Relaxed structures from a DFT study of a Si dangling bond (backed by three Si, a centre of the Pb family) near the interface of SiO2 on Si(001) (model 2)

They can include metastable forms and reference structures, such as a clean host or a free molecule. Learned potentials proposed many of the starting structures, and made any amorphous part.

A reaction's end (H7O84Si167, net moment 1 μB), relaxed in HSE06:
258
Lattice="12.1738 0 0 0 12.1738 0 0.0833 -0.0539 29.9199" pbc="T T T"
H 12.126 8.179 0.081
Si 9.066 6.954 0.223
Si 7.043 10.748 0.564
Si 4.111 5.258 0.676
O 7.85 7.911 0.722
Si 0.917 0.384 0.865
O 8.642 5.556 0.917
Si 10.055 2.997 1.108
O 3.928 6.808 1.095
Si 11.165 7.746 1.11
Si 0.02 4.081 1.219
O 2.091 11.459 1.167
Si 5.004 1.765 1.293
Si 10.914 11.61 1.323
O 3.004 9.106 1.901
Si 7.324 8.847 1.976
Si 8.744 4.593 2.239
Si 6.178 0.041 2.255
Si 1.144 2.332 2.3
Si 4.737 3.762 2.382
Si 3.561 7.66 2.434
Si 9.93 1.143 2.507
Si 12.063 6.055 2.468
Si 11.004 9.624 2.511
Si 2.539 10.572 2.467
Si 6.746 4.28 3.543
Si 5.599 8.013 3.538
Si 4.371 11.497 3.637
Si 7.954 0.651 3.676
Si 2.966 2.996 3.685
Si 1.806 6.674 3.705
Si 9.038 9.182 3.655
Si 10.283 5.457 3.828
Si 0.658 10.221 3.84
Si 11.663 1.814 3.884
Si 6.143 6.129 4.911
Si 3.692 1.164 4.985
Si 7.319 2.484 4.999
Si 4.952 9.719 5.044
Si 2.401 4.836 5.053
Si 9.649 7.342 5.061
Si 8.514 10.989 5.051
Si 0.064 12.105 5.136
Si 10.983 3.656 5.164
Si 1.241 8.425 5.176
Si 4.301 5.477 6.312
Si 1.908 0.563 6.423
Si 5.5 1.833 6.357
Si 9.124 3.034 6.432
Si 7.868 6.7 6.419
Si 11.516 7.886 6.438
Si 3.116 9.09 6.417
Si 6.72 10.361 6.425
Si 10.359 11.537 6.42
Si 0.629 4.272 6.49
Si 6.109 0.016 7.746
Si 4.893 3.66 7.72
Si 9.754 1.194 7.766
Si 1.263 2.399 7.772
Si 8.513 4.87 7.773
Si 12.155 6.089 7.822
Si 3.693 7.266 7.751
Si 7.293 8.528 7.779
Si 10.956 9.724 7.79
Si 2.495 10.919 7.779
Si 7.936 0.585 9.113
Si 11.599 1.779 9.118
Si 3.079 3.038 9.116
Si 6.699 4.248 9.128
Si 1.845 6.713 9.123
Si 5.476 7.914 9.136
Si 9.123 9.118 9.129
Si 0.636 10.331 9.119
Si 4.304 11.573 9.121
Si 10.332 5.461 9.157
Si 3.679 1.203 10.49
Si 7.301 2.388 10.464
Si 10.957 3.598 10.46
Si 2.454 4.873 10.455
Si 6.112 6.098 10.476
Si 9.739 7.316 10.491
Si 1.239 8.534 10.507
Si 4.882 9.757 10.487
Si 8.54 10.946 10.488
Si 0.033 12.133 10.508
Si 9.13 2.958 11.806
Si 0.613 4.25 11.781
Si 4.285 5.483 11.812
Si 7.922 6.73 11.85
Si 6.708 10.369 11.835
Si 1.871 0.564 11.869
Si 5.497 1.789 11.862
Si 11.557 7.939 11.85
Si 3.057 9.187 11.861
Si 10.376 11.502 11.865
Si 1.258 2.441 13.127
Si 8.512 4.82 13.081
Si 12.134 6.069 13.119
Si 3.7 7.337 13.132
Si 9.722 1.132 13.201
Si 4.917 3.657 13.163
Si 7.362 8.604 13.21
Si 10.992 9.723 13.317
Si 2.441 10.944 13.341
Si 6.044 12.124 13.257
Si 11.608 1.793 14.434
Si 10.283 5.421 14.449
Si 1.811 6.742 14.362
Si 3.093 3.037 14.478
Si 6.755 4.261 14.515
Si 5.529 7.962 14.499
Si 7.882 0.513 14.586
Si 9.144 9.168 14.692
Si 4.277 11.498 14.741
Si 0.611 10.347 14.757
Si 2.557 4.983 15.662
Si 7.409 2.436 15.838
Si 10.98 3.595 15.76
Si 6.37 6.203 15.79
Si 9.412 7.111 15.845
Si 3.673 1.285 15.94
Si 12.162 0.148 16
Si 1.165 8.345 15.959
Si 4.868 9.566 16.106
Si 8.496 10.985 16.147
O 7.882 6.653 16.409
Si 0.624 4.483 16.916
Si 4.238 6.034 16.993
Si 11.491 7.281 17.108
Si 10.114 0.278 17.226
Si 5.568 1.988 17.177
Si 9.359 2.601 17.167
Si 1.802 0.924 17.325
Si 3.217 8.213 17.269
Si 6.752 9.967 17.536
O 12.129 5.846 17.559
O 5.324 3.343 18.04
O 6.002 0.852 18.244
H 2.17 11.977 18.225
Si 1.474 3.015 18.483
O 11.332 8.048 18.521
O 9.134 3.365 18.627
Si 4.282 4.41 18.665
O 2.995 8.488 18.879
O 2.906 3.617 18.999
Si 6.018 11.616 19.013
O 9.952 10.164 19.132
O 8.838 7.873 19.433
Si 7.286 8.412 19.352
Si 10.507 11.661 19.382
O 6.264 7.142 19.5
Si 10.258 8.646 19.54
O 4.536 11.373 19.63
O 0.497 2.957 19.774
O 12.07 11.706 19.853
O 4.889 4.944 20.063
Si 8.916 3.21 20.228
O 7.064 11.708 20.25
O 7.914 1.98 20.498
Si 2.94 8.307 20.487
O 9.649 0.054 20.634
Si 5.39 6.363 20.64
H 7.059 9.233 20.562
O 2.331 0.018 20.808
O 10.334 2.893 20.926
O 1.447 7.892 20.946
Si 8.13 0.467 21.014
O 8.258 4.494 20.971
O 4.077 7.257 20.988
O 10.992 8.677 20.968
Si 3.651 11.256 20.97
Si 11.916 2.778 21.177
O 3.234 9.722 21.186
Si 0.753 12.123 21.174
Si 12.203 7.92 21.725
O 0.193 1.342 21.756
O 11.7 6.394 21.823
O 6.32 5.985 21.919
O 4.534 11.679 22.245
O 0.132 3.876 22.275
Si 7.346 4.777 22.294
O 0.619 11.016 22.314
H 7.951 0.339 22.461
O 6.585 3.406 22.728
Si 12.001 5.296 22.953
O 0.128 8.654 23.176
O 8.241 5.199 23.582
Si 12.205 10.224 23.571
O 4.976 1.557 23.727
O 1.14 5.799 23.729
Si 4.598 -0.002 23.771
O 10.688 10.731 23.82
O 10.799 5.284 24.012
Si 6.105 2.643 24.074
O 3.149 11.938 24.458
Si 9.413 4.796 24.631
O 5.695 11.39 24.641
O 7.321 1.87 24.826
O 9.537 3.187 24.802
O 8.171 10.615 24.788
O 0.949 10.526 24.879
O 5.453 3.738 25.044
O 5.534 6.344 24.974
O 6.266 8.87 24.979
Si 9.687 11.08 25.041
O 3.18 5.172 25.094
O 9.626 0.524 25.233
Si 1.604 5.423 25.213
Si 6.694 10.374 25.373
Si 8.81 1.909 25.468
Si 4.705 5.064 25.527
Si 2.352 11.021 25.515
O 0.836 4.048 25.642
Si 5.982 7.586 25.9
O 3.25 9.765 25.973
O 9.185 5.516 26.067
O 1.265 6.663 26.195
O 10.244 10.159 26.245
O 2.764 2.482 26.326
H 3.041 1.583 26.508
Si 1.262 2.921 26.727
O 7.317 7.246 26.741
O 0.315 1.587 26.89
O 4.781 7.899 26.934
O 2.102 11.904 26.857
O 6.631 10.535 27.002
O 8.731 2.175 27.055
O 4.767 5.114 27.136
Si 8.265 6.06 27.285
Si 3.686 8.998 27.338
O 11.97 8.477 27.497
Si 1.055 7.43 27.602
Si 11.085 9.842 27.574
Si 0.805 0.245 27.69
O 7.339 4.834 27.796
O 12.004 11.154 27.805
O 2.375 8.304 27.976
O 5.589 2.888 28.118
O 1.204 3.691 28.132
Si 5.812 4.481 28.173
O 5.445 0.267 28.315
O 4.408 10.02 28.377
Si 5.813 10.852 28.395
O 9.395 0.131 28.525
O 9.135 6.646 28.526
Si 8.89 1.668 28.564
O 0.869 6.26 28.72
H 3.319 2.408 28.785
O 10.005 9.766 28.796
Si 5.884 1.631 29.085
O 1.153 0.694 29.2
H 3.141 1.822 29.203
O 7.485 1.628 29.346
Si 1.3 4.784 29.294
O 9.842 2.65 29.422
O 5.484 5.104 29.619
Si 9.418 11.079 29.621
O 2.85 4.795 29.796

A reaction's end (H7O84Si167, net moment 1 μB), relaxed in HSE06:
258
Lattice="12.1738 0 0 0 12.1738 0 0.0833 -0.0539 29.9199" pbc="T T T"
H 12.112 8.173 0.081
Si 9.06 6.935 0.238
Si 6.979 10.714 0.535
Si 0.84 0.079 0.618
Si 4.125 5.243 0.689
O 7.842 7.9 0.717
O 8.639 5.549 0.953
Si 10.097 3.009 1.12
O 3.895 6.78 1.117
Si 11.149 7.766 1.12
O 2.035 11.249 1.062
H 3.505 1.218 1.222
Si 4.894 1.747 1.27
Si 0.025 4.172 1.254
Si 10.838 11.539 1.258
H 1.057 1.332 1.472
Si 7.308 8.834 1.971
O 3.028 9.064 1.951
Si 6.175 0.052 2.225
Si 8.773 4.589 2.273
Si 4.782 3.768 2.395
Si 2.525 10.534 2.449
Si 10.005 1.141 2.485
Si 12.048 6.114 2.504
Si 3.572 7.619 2.477
Si 10.986 9.626 2.521
Si 1.168 2.734 2.656
Si 7.982 0.668 3.632
Si 6.774 4.284 3.562
Si 5.609 8.004 3.556
Si 4.356 11.516 3.608
Si 1.806 6.685 3.75
Si 9.022 9.184 3.659
Si 0.651 10.238 3.842
Si 3.083 3.138 3.851
Si 10.289 5.47 3.863
Si 11.657 1.84 3.957
Si 6.161 6.135 4.937
Si 3.705 1.178 5.005
Si 7.337 2.479 5.003
Si 4.943 9.741 5.031
Si 8.509 11.009 5.036
Si 9.646 7.359 5.083
Si 10.964 3.675 5.216
Si 2.442 4.927 5.172
Si 1.239 8.453 5.193
Si 0.076 12.112 5.158
Si 1.917 0.583 6.441
Si 5.516 1.84 6.37
Si 4.34 5.55 6.393
Si 7.872 6.715 6.446
Si 3.12 9.118 6.429
Si 6.714 10.385 6.418
Si 10.353 11.551 6.421
Si 9.106 3.055 6.471
Si 0.631 4.286 6.521
Si 11.517 7.905 6.453
Si 4.905 3.677 7.736
Si 6.116 0.029 7.762
Si 9.754 1.205 7.779
Si 1.267 2.413 7.794
Si 8.502 4.889 7.806
Si 12.155 6.108 7.841
Si 3.713 7.327 7.804
Si 7.29 8.556 7.785
Si 10.952 9.743 7.8
Si 2.501 10.941 7.796
Si 7.941 0.595 9.129
Si 11.6 1.788 9.131
Si 3.088 3.054 9.128
Si 1.849 6.735 9.139
Si 9.121 9.136 9.139
Si 0.637 10.348 9.127
Si 4.31 11.591 9.139
Si 6.695 4.263 9.158
Si 10.332 5.476 9.175
Si 5.492 7.96 9.175
Si 3.682 1.221 10.504
Si 7.303 2.398 10.481
Si 10.958 3.609 10.472
Si 2.458 4.889 10.464
Si 6.11 6.119 10.493
Si 9.735 7.332 10.503
Si 1.238 8.552 10.519
Si 4.889 9.79 10.52
Si 8.542 10.959 10.506
Si 0.035 12.146 10.521
Si 9.133 2.967 11.818
Si 0.615 4.261 11.788
Si 4.285 5.497 11.823
Si 1.873 0.578 11.879
Si 5.498 1.802 11.877
Si 7.922 6.742 11.864
Si 11.556 7.952 11.86
Si 3.057 9.203 11.875
Si 6.714 10.392 11.86
Si 10.38 11.513 11.879
Si 1.258 2.453 13.137
Si 8.512 4.828 13.09
Si 12.133 6.078 13.126
Si 3.699 7.348 13.14
Si 9.723 1.143 13.213
Si 4.915 3.671 13.175
Si 7.36 8.614 13.221
Si 10.994 9.732 13.327
Si 6.043 12.142 13.275
Si 2.44 10.957 13.351
Si 11.61 1.802 14.446
Si 1.814 6.744 14.367
Si 3.091 3.048 14.488
Si 6.755 4.269 14.524
Si 10.283 5.424 14.456
Si 5.526 7.969 14.507
Si 7.883 0.525 14.597
Si 9.145 9.173 14.695
Si 0.613 10.356 14.765
Si 4.274 11.507 14.752
Si 2.551 4.988 15.678
Si 7.406 2.444 15.849
Si 10.979 3.601 15.775
Si 6.368 6.209 15.797
Si 9.411 7.115 15.845
Si 3.666 1.293 15.947
Si 12.159 0.153 16.009
Si 1.174 8.351 15.955
Si 4.862 9.571 16.112
Si 8.492 10.985 16.143
O 7.881 6.66 16.413
Si 0.617 4.494 16.939
Si 4.238 6.037 17.004
Si 11.497 7.293 17.088
Si 10.103 0.273 17.224
Si 5.562 1.989 17.181
Si 9.355 2.601 17.177
Si 1.796 0.934 17.332
Si 3.217 8.214 17.278
Si 6.752 9.96 17.527
O 12.124 5.863 17.574
O 5.318 3.34 18.05
O 5.996 0.846 18.24
H 2.17 11.987 18.227
Si 1.468 3.019 18.503
O 11.342 8.111 18.472
O 9.134 3.359 18.639
Si 4.28 4.41 18.675
O 2.994 8.484 18.889
O 2.901 3.622 19.012
Si 6.012 11.604 18.998
O 9.9 10.152 19.172
Si 7.295 8.393 19.328
O 8.84 7.827 19.358
Si 10.478 11.646 19.376
O 6.257 7.141 19.507
Si 10.243 8.625 19.509
O 4.52 11.338 19.585
O 0.503 2.941 19.801
O 12.051 11.69 19.811
O 4.895 4.936 20.072
Si 8.913 3.197 20.238
O 7.047 11.701 20.244
O 7.896 1.976 20.502
Si 2.938 8.296 20.496
H 7.123 9.217 20.545
O 9.636 0.061 20.628
Si 5.392 6.356 20.649
O 2.318 -0.018 20.785
O 10.329 2.866 20.933
O 1.442 7.875 20.944
O 10.961 8.585 20.939
Si 3.654 11.242 20.94
Si 8.112 0.459 21.01
O 8.263 4.482 20.986
O 4.074 7.243 20.997
Si 0.739 12.073 21.138
Si 11.908 2.73 21.194
O 3.248 9.708 21.199
O 0.176 1.281 21.747
Si 12.184 7.851 21.698
O 11.723 6.311 21.797
O 6.324 5.976 21.927
O 0.587 10.921 22.23
O 4.574 11.717 22.17
O 0.119 3.801 22.321
Si 7.35 4.769 22.307
H 7.935 0.326 22.457
O 6.59 3.401 22.754
Si 12.007 5.242 22.96
O 12.233 8.584 23.149
Si 12.173 10.162 23.508
O 8.252 5.195 23.589
Si 4.591 -0.014 23.715
O 4.971 1.548 23.735
O 1.15 5.746 23.723
O 10.679 10.731 23.772
O 10.812 5.265 24.029
Si 6.107 2.623 24.091
O 3.12 11.865 24.317
Si 9.42 4.771 24.634
O 5.667 11.358 24.595
O 8.155 10.646 24.721
O 7.321 1.845 24.845
O 9.537 3.16 24.779
O 0.949 10.433 24.79
O 3.23 5.218 25.041
O 5.608 6.332 24.968
O 6.317 8.855 24.97
Si 9.679 11.063 24.998
O 5.458 3.719 25.072
O 9.637 0.502 25.248
Si 1.647 5.399 25.202
Si 6.694 10.379 25.333
Si 2.369 10.927 25.385
Si 8.82 1.89 25.471
Si 4.74 5.079 25.507
O 0.973 3.99 25.662
O 3.293 9.674 25.82
Si 6.03 7.581 25.899
O 9.187 5.467 26.083
O 1.258 6.63 26.179
O 10.204 10.079 26.171
O 2.894 2.427 26.592
O 2.107 11.736 26.747
O 0.423 1.564 26.787
Si 1.368 2.904 26.8
O 7.348 7.228 26.761
O 4.819 7.894 26.923
O 6.64 10.56 26.961
O 8.757 2.19 27.055
O 4.744 5.137 27.122
H 3.61 2.635 27.198
Si 3.695 8.995 27.243
Si 8.266 6.014 27.296
Si 0.852 0.175 27.529
O 11.966 8.469 27.486
Si 11.056 9.828 27.509
Si 1.063 7.426 27.573
O 11.93 11.179 27.674
O 7.308 4.79 27.775
O 2.381 8.32 27.895
O 5.417 2.907 28.119
O 1.146 3.653 28.202
Si 5.773 4.494 28.169
O 5.483 0.291 28.3
O 4.376 10.065 28.262
Si 5.794 10.863 28.341
O 9.13 6.583 28.548
O 9.266 0.147 28.555
Si 8.859 1.712 28.579
O 0.929 6.266 28.714
O 9.966 9.774 28.727
O 1.253 0.548 29.045
Si 5.842 1.665 29.082
O 7.436 1.813 29.331
Si 1.329 4.791 29.316
O 9.861 2.645 29.439
O 5.496 5.124 29.62
Si 9.324 11.041 29.583
O 2.895 4.738 29.773
